Computed properties of BaWF6 (R-3m)

This crystal was built from BaMoF6 (R-3m; itself a constructed crystal) by replacing Mo by Pb, then replacing Pb by W.

r2SCAN: meta-GGA DFT (our DFT code), gave the structure
HSE06: hybrid DFT (VASP), at the r2SCAN geometry
PBEsol: plane-wave DFT (our DFT code), relaxed for itself
r2SCAN+SOC: meta-GGA DFT (our DFT code), relaxed for itself

Computing times, on virtual CPUs of a shared AMD EPYC server
Method | k-points | One run
r2SCAN (our DFT code) | 5×5×5 | 21 s on 1 CPU
PBEsol (our DFT code) | 5×5×5 | 13 s on 1 CPU
r2SCAN+SOC (our DFT code) | 5×5×5 | 34 s on 1 CPU
TM (VASP) | 5×5×5 | not given
B3LYP (VASP) | 3×3×3 | not given
HSE06 (VASP) | 3×3×3 | not given
One run is the wall time to compute the 8-atom cell from scratch, at fixed geometry with those k-points, plus any analysis of its bands, orbitals and charges, which differs between methods.

A review of the runs doubts the band gap, volume per atom and formation energy, as a missing or small moment may come from starting with too little spin, or none.

{"space_group": "R-3m (No. 166, hexagonal axes)", "abc_angstrom": [7.731, 7.731, 6.894], "angles": [90, 90, 120], "sites": [["F", "18h", 0.2068, 0.4135, 0.0262], ["W", "3b", 0, 0, 0.5], ["Ba", "3a", 0, 0, 0]]}

Property | Method and value
Band gap (eV) | r2SCAN gives 0.21, HSE06 gives 1.61, PBEsol gives 0.00, r2SCAN+SOC gives 0.12
Formation energy (eV/atom) | r2SCAN gives −3.133, PBEsol gives −2.872, r2SCAN+SOC gives −3.143
Volume per atom (Å³) | r2SCAN gives 14.87, PBEsol gives 14.78, r2SCAN+SOC gives 14.90
Bulk modulus (GPa) | PBEsol gives 56
Shear modulus (GPa) | PBEsol gives 17
Debye temperature from elasticity (K) | PBEsol gives 228
Highest TO phonon at Γ (cm⁻¹) | PBEsol gives 623

The r2SCAN gap is so narrow that the bands may be crossed or inverted.

At 0 K, PBEsol finds it unstable, with imaginary vibration at the zone centre (down to 30i cm⁻¹).